Relaxed structures: amorphous Si78Ta22 oxynitride with 23% N

A learned potential made each cell by melting and quenching, and set its density. DFT then relaxed only the atoms.

A cell of the glass (N12O41Si22Ta6), relaxed in r2SCAN:
81
Lattice="10.5174 0 0 0 10.5174 0 0 0 10.5174" pbc="T T T"
N 8.046 4.77 0.047
Si 7.738 9.014 0.051
O 8.337 7.508 0.215
Si 9.088 6.082 0.276
O 2.257 6.526 0.425
O 2.508 9.604 0.487
O 2.89 2.127 0.581
Si 0.926 5.639 0.566
Ta 3.35 8.038 0.826
O 1.384 4.123 0.873
O 4.768 0.309 1.331
N 8.042 2.184 1.259
Si 8.51 0.504 1.358
O 5.824 5.449 1.464
N 10.127 5.987 1.642
O 5.112 8.32 1.621
N 7.312 9.762 1.564
Si 2.504 3.265 1.665
O 3.742 4.207 2.066
Si 5.714 9.761 2.099
O 9.661 0.483 2.541
Si 5.201 4.525 2.652
O 2.823 7.848 2.669
Si 7.676 2.952 2.782
O 6.072 3.172 2.836
O 8.344 4.417 2.988
O 2.015 2.665 3.081
Si 9.656 5.37 3.153
O 0.331 4.487 3.73
O 5.662 10.157 3.684
O 8.145 1.954 3.972
Si 9.51 1.047 4.083
O 5.152 5.225 4.109
O 9.339 6.532 4.248
Si 3.209 8.002 4.195
Si 1.159 3.255 4.347
O 0.167 2.006 4.677
N 4.887 7.874 4.703
O 2.793 9.46 4.732
O 2.379 6.792 4.894
Si 5.704 9.369 5.097
O 9.356 10.331 5.089
N 2.019 4.057 5.625
O 7.195 9.115 5.618
Ta 5.498 6.345 5.686
N 3.117 1.666 5.833
O 7.335 6.076 5.776
Si 8.901 6.558 5.814
Si 2.372 5.656 6.007
Si 8.639 9.504 6.285
O 4.893 10.027 6.33
Ta 3.027 10.44 6.356
O 3.968 5.346 6.484
Ta 3.654 3.239 6.657
N 9.288 7.974 6.702
O 1.159 9.964 6.678
O 9.769 5.578 6.789
O 5.533 3.038 7.142
O 1.77 6.366 7.348
O 5.501 7.405 7.314
O 8.514 10.498 7.575
Ta 0.098 6.902 7.984
Si 1.09 10.061 8.287
O 3.505 3.144 8.517
O 2.68 10.47 8.514
Si 5.177 2.651 8.74
O 0.204 0.809 8.757
O 0.592 8.607 8.791
Si 9.1 0.719 8.895
Si 5.571 7.678 8.902
O 8.498 2.228 9.107
N 5.073 1.059 9.178
O 6.664 8.794 9.363
O 5.938 6.218 9.482
O 4.166 8.1 9.557
N 10.42 5.969 9.687
N 6.093 3.482 9.904
Ta 3.69 0.634 10.311
Si 7.768 3.063 10.302
N 8.828 10.331 10.303
Si 6.356 5.072 10.488

A cell of the glass (N12O39Si21Ta6), relaxed in r2SCAN:
78
Lattice="10.3848 0 0 0 10.3848 0 0 0 10.3848" pbc="T T T"
Si 2.343 10.381 0.033
O 5.558 0.807 0.673
O 0.971 2.978 0.766
O 3.791 5.006 0.824
Si 9.638 7.394 0.847
N 6.332 8.657 0.777
Ta 6.741 2.262 0.934
Si 5.007 9.69 0.96
O 8.077 6.848 1.244
N 2.157 0.622 1.635
O 8.344 1.821 1.835
N 5.718 3.467 1.784
Si 1.579 2.234 2.069
N 0.297 7.673 2.086
Si 7.015 7.801 2.071
Si 4.259 4.187 2.196
O 4.361 9.689 2.493
N 2.972 3.108 2.643
O 5.811 7.043 2.788
Si 1.655 7.818 2.858
O 3.04 7.03 2.991
Si 2.916 10.297 2.989
O 0.321 2.135 3.082
O 7.947 8.595 3.081
Si 9.067 1.932 3.337
O 4.44 5.116 3.571
Si 4.52 6.734 3.695
O 1.966 9.162 3.662
O 8.975 0.405 3.954
O 2.984 0.949 4.197
Si 3.282 2.547 4.219
N 8.261 3.043 4.23
Si 8.487 9.347 4.389
O 4.838 2.581 4.696
O 4.793 7.631 5.073
O 9.724 8.556 5.098
O 2.312 3.277 5.239
O 7.208 9.266 5.405
Si 8.07 2.956 5.824
O 0.776 0.108 6.233
O 5.128 0.4 6.21
Si 5.096 2.05 6.201
Si 0.344 8.911 6.308
Ta 5.564 8.969 6.322
O 1.533 7.794 6.372
O 9.026 1.788 6.493
O 6.564 2.582 6.667
O 8.181 4.335 6.713
O 2.386 5.209 6.689
Si 2.487 3.54 6.855
Si 0.027 1.288 7.068
O 3.875 2.628 7.1
O 1.101 2.57 7.238
Si 1.677 6.505 7.391
O 4.181 8.733 7.617
O 9.95 8.87 7.727
O 0.151 6.101 7.764
O 6.727 8.583 7.933
Ta 7.059 4.281 8.278
N 5.257 4.743 8.294
N 10.174 0.962 8.765
O 2.435 3.908 8.752
N 2.668 6.859 8.76
Si 9.657 5.55 9.003
N 7.936 5.943 8.966
O 9.873 3.938 9.063
Si 3.84 8.08 9.062
Si 10.096 9.629 9.163
Ta 0.906 2.605 9.335
Ta 3.789 5.268 9.342
O 2.376 1.33 9.512
O 5.054 7.057 9.521
Ta 7.216 7.768 9.527
O 7.21 2.938 9.601
O 1.133 9.402 9.924
N 8.999 8.611 10.065
N 3.701 9.32 10.274
O 10.262 6.18 10.355

A cell of the glass (N12O41Si22Ta6), relaxed in r2SCAN:
81
Lattice="10.5174 0 0 0 10.5174 0 0 0 10.5174" pbc="T T T"
O 6.51 9.319 0.231
O 9.523 1.31 0.388
O 2.745 6.693 0.398
O 2.436 9.475 0.453
Si 2.748 5.068 0.562
O 1.525 1.594 0.726
Ta 0.107 2.929 0.731
O 1.408 4.326 1.144
Si 2.955 8.101 1.156
O 4.019 4.614 1.533
O 4.523 8.207 1.513
Si 8.159 4.677 1.643
N 8.7 6.389 1.648
Si 5.904 9.029 1.691
O 6.609 4.411 2.168
N 9.343 3.615 2.341
O 5.548 10.462 2.317
O 2.032 7.838 2.452
Si 5.078 4.015 2.647
O 6.937 8.226 2.653
O 4.867 2.396 2.792
Si 8.27 7.357 2.998
Si 5.353 1.013 3.488
O 9.355 8.395 3.724
Si 9.335 3.401 4.034
Si 2.257 7.694 4.018
O 6.75 1.237 4.239
O 4.757 4.534 4.186
O 8.067 6.277 4.204
O 9.394 1.801 4.416
O 3.816 7.855 4.455
O 4.298 0.296 4.551
N 1.188 6.68 4.835
N 1.688 9.155 4.789
N 7.888 3.631 5.049
O 10.26 4.44 4.956
O 2.345 4.194 5.095
Si 7.9 1.886 5.158
Ta 10.402 8.267 5.299
Si 3.912 4.061 5.51
Ta 3.428 9.46 5.542
Si 1.124 5.146 5.564
Ta 8.264 5.403 5.938
O 4.284 2.579 6.066
O 7.895 1.078 6.531
O 6.659 6.294 6.49
N 9.61 6.956 6.545
O 10.36 9.724 6.604
O 4.092 5.071 6.83
O 4.371 8.322 6.879
O 2.487 10.244 7.105
N 1.005 5.22 7.304
O 2.245 2.744 7.732
O 8.652 4.729 7.685
Ta 5.679 7.317 7.68
Si 1.037 9.655 7.715
O 5.704 0.89 7.935
Ta 4.021 1.838 7.904
Si 0.199 6.661 7.875
O 1.195 8.004 7.877
Si 7.329 1.206 8.055
O 6.692 8.731 8.243
Si 1.428 3.958 8.448
Si 4.128 4.807 8.467
O 4.826 3.338 8.664
N 7.731 2.517 8.879
O 8.203 10.466 8.876
Si 8.774 3.73 9.004
O 5.007 6.096 8.968
N 0.654 10.489 9.178
N 0.027 3.436 9.33
O 3.29 0.899 9.423
N 2.714 4.657 9.407
O 10.206 6.516 9.431
O 7.731 7.198 9.687
Si 7.629 8.872 9.668
Si 9.585 0.059 9.898
Si 2.003 0.367 10.251
Si 8.891 6.33 10.421
N 8.508 4.638 10.467
O 9.12 9.112 10.468

A cell of the glass (N12O39Si21Ta6), relaxed in r2SCAN:
78
Lattice="10.3848 0 0 0 10.3848 0 0 0 10.3848" pbc="T T T"
N 6.787 0.298 0.107
O 2.232 5.16 0.171
O 4.41 9.167 0.542
O 9.652 0.144 0.589
Si 2.822 8.767 0.602
Si 1.217 4.049 0.885
Si 5.301 0.021 0.964
O 2.229 10.285 1.097
O 5.584 3.878 1.176
O 6.543 7.431 1.204
O 4.402 1.299 1.359
O 2.092 2.673 1.363
O 2.264 7.691 1.631
Ta 8.072 0.147 1.655
Si 2.788 1.293 1.836
N 0.758 5.001 2.301
O 6.081 9.831 2.303
O 7.665 1.736 2.518
Si 6.637 8.242 2.605
Ta 6.606 3.373 2.691
N 8.237 8.906 2.749
N 7.996 4.506 2.807
Ta 1.513 6.722 3.23
O 0.451 8.353 3.423
O 2.841 1.23 3.49
Ta 9.779 4.504 3.677
O 5.79 7.629 3.791
N 0.049 2.725 4.009
Si 9.417 8.803 4.015
O 5.469 3.34 4.226
N 3.11 6.819 4.23
O 9.609 10.335 4.577
N 0.289 6.014 4.675
O 3.252 9.539 4.969
Si 3.074 0.775 5.066
O 8.773 7.807 5.105
Ta 4.322 7.975 5.109
Ta 10.154 1.586 5.377
N 8.551 4.956 5.532
Si 9.385 6.409 5.739
Si 5.072 3.039 5.795
N 4.522 1.381 5.914
O 5.757 9.319 5.871
O 8.491 2.255 6.011
N 1.71 1.164 6.078
O 3.917 4.036 6.393
Si 7.974 3.74 6.513
O 6.374 3.465 6.659
Si 5.304 0.097 6.854
O 4.113 7.412 6.94
O 9.587 6.863 7.292
O 0.237 2.664 7.456
O 6.525 0.754 7.747
Si 1.609 1.75 7.675
Si 3.392 4.174 7.929
O 4.326 9.794 8.027
O 8.521 3.946 8.059
O 2.386 5.444 8.068
O 2.741 2.707 8.276
Si 4.241 8.175 8.385
O 9.821 9.18 8.65
Si 9.615 7.542 8.738
Si 9.722 3.183 8.794
O 1.067 0.749 8.874
O 8.842 1.393 8.932
O 4.576 4.313 9.025
Si 7.124 1.295 9.117
O 5.654 7.674 9.054
Si 10.021 0.204 9.381
Si 1.994 6.314 9.424
N 2.881 7.84 9.45
O 6.647 2.762 9.514
O 0.441 6.812 9.512
O 8.247 7.469 9.583
O 6.757 5.417 9.865
Si 5.852 4.104 9.966
Si 6.765 7.015 10.022
N 0.026 3.536 10.19

A cell of the glass (N12O41Si22Ta6), relaxed in r2SCAN:
81
Lattice="10.5174 0 0 0 10.5174 0 0 0 10.5174" pbc="T T T"
O 1.797 5.983 0.309
Ta 3.957 8.935 0.298
O 9.627 7.044 0.483
N 4.819 2.202 0.61
Si 2 4.428 0.638
N 8.788 9.56 0.576
O 0.577 3.658 0.761
Si 8.297 7.93 0.758
Si 0.62 2.038 0.945
O 4.837 7.363 0.944
O 7.245 0.848 1.044
Si 6.397 2.368 0.964
O 9.725 1.48 1.48
Si 8.697 0.262 1.72
O 3.892 9.88 1.978
O 2.727 4.556 2.094
O 1.68 1.846 2.173
O 7.674 7.81 2.271
O 6.765 3.045 2.401
N 8.832 10.096 3.307
Si 4.224 10.501 3.45
O 5.535 0.914 3.593
Si 8.158 8.544 3.635
Si 1.665 1.69 3.791
Ta 3.127 4.403 3.893
O 4.632 3.478 3.95
O 2.936 0.755 4.103
O 0.273 1.061 4.228
Ta 6.431 2.59 4.211
O 9.235 7.504 4.239
O 8.137 1.795 4.403
O 4.448 9.197 4.402
Si 9.27 0.679 4.608
N 1.785 3.205 4.702
O 3.607 5.965 4.776
O 7.053 8.87 4.775
O 7.234 4.128 5.103
Si 5.603 8.909 5.478
O 0.648 6.485 5.674
Si 9.667 7.092 5.731
O 5.55 2.091 6.054
O 5.415 7.442 6.082
Si 4.226 6.406 6.237
N 9.347 0.554 6.334
Si 1.019 3.458 6.279
N 9.752 3.501 6.27
Si 8.262 4.418 6.337
O 8.633 6.01 6.349
O 9.8 8.46 6.554
O 5.444 9.942 6.73
O 4.912 5.132 6.931
O 1.797 4.683 6.989
O 2.942 7.006 6.988
Si 9.827 2.011 7.137
Si 1.491 6.292 7.07
N 1.022 2.088 7.312
Si 9.789 9.804 7.406
Ta 5.17 1.109 7.542
N 7.341 3.973 7.776
Si 5.755 4.542 8.166
O 0.706 10.193 8.153
N 0.659 6.846 8.404
O 8.569 9.656 8.448
Si 1.629 1.052 8.544
N 6.746 1.176 8.629
O 9.18 2.152 8.622
O 4.928 3.175 8.55
N 3.365 1.217 8.658
Si 7.647 2.644 8.857
O 4.458 7.881 9.153
O 5.741 5.547 9.445
Si 3.965 2.514 9.782
Ta 7.276 9.991 9.806
O 2.841 3.684 10.017
Si 5.598 7.072 9.967
O 1.115 1.342 10.095
Ta 0.793 7.363 10.123
N 7.085 7.919 10.078
O 5.349 10.016 10.126
O 7.362 3.134 10.369
O 2.067 8.777 10.444

A cell of the glass (N12O41Si22Ta6), relaxed in r2SCAN:
81
Lattice="10.5174 0 0 0 10.5174 0 0 0 10.5174" pbc="T T T"
O 1.215 9.437 0.443
O 8.6 2.434 0.657
N 3.695 0.144 0.805
Si 6.257 5.714 0.821
O 2.504 6.739 0.975
O 7.726 6.353 1.068
Si 4.923 3.23 1.181
O 3.686 4.316 1.205
Si 8.316 7.892 1.164
O 6.254 4.16 1.303
O 9.82 0.383 1.457
O 5.077 6.486 1.636
Si 3.583 5.848 1.825
Si 0.227 9.624 1.796
Si 8.847 1.563 2.038
N 9.857 8.149 2.028
O 7.266 8.724 2.061
Si 4.131 0.626 2.412
O 4.732 2.158 2.373
O 7.507 0.831 2.567
O 5.256 10.106 2.89
Si 6.831 9.956 3.018
O 0.969 10.074 3.169
O 9.408 2.34 3.363
O 3.234 5.817 3.402
O 3.162 0.654 3.681
Si 9.999 7.48 3.665
O 8.615 6.572 3.854
O 0.9 6.755 3.881
Si 1.739 0.434 4.353
O 7.162 9.509 4.542
Si 2.209 6.16 4.629
N 1.167 2.061 4.769
Si 9.917 2.164 4.949
O 5.813 7.161 4.962
N 9.687 8.497 4.986
Ta 7.687 7.746 5.076
O 1.741 4.769 5.343
O 3.708 3.123 5.509
N 9.498 0.741 5.731
Si 2.079 3.212 5.684
N 2.986 7.249 5.748
N 1.754 9.891 5.754
O 9.461 3.395 5.975
Si 4.7 7.382 6.103
O 6.938 3.899 6.293
Ta 10.342 9.752 6.3
Ta 5.268 3.021 6.607
Si 2.753 8.782 6.634
N 4.477 9.026 6.661
N 5.496 1.256 6.879
O 7.847 7.486 6.871
Si 8.373 3.903 7.118
O 1.722 2.936 7.273
O 5.125 6.36 7.299
Si 5.321 10.239 7.503
O 8.77 5.323 7.796
O 9.797 8.734 7.839
O 6.714 9.657 8.109
O 1.016 0.424 8.212
O 4.719 3.913 8.18
O 8.041 2.93 8.425
N 2.36 8.691 8.428
Si 1.198 2.041 8.502
Ta 9.063 7.17 8.516
Si 4.714 5.487 8.583
O 4.346 0.069 8.896
O 3.17 5.875 8.956
O 10.398 2.606 9.222
O 8.652 0.543 9.318
N 0.221 6.642 9.305
Si 7.554 9.877 9.488
Si 8.885 2.136 9.573
O 2.313 1.778 9.666
Ta 1.961 7.128 9.67
Ta 2.341 10.343 9.671
O 5.803 5.774 9.755
N 8.233 8.368 10.014
Si 4.978 0.673 10.334
O 5.123 2.291 10.37
O 6.418 10.48 10.515
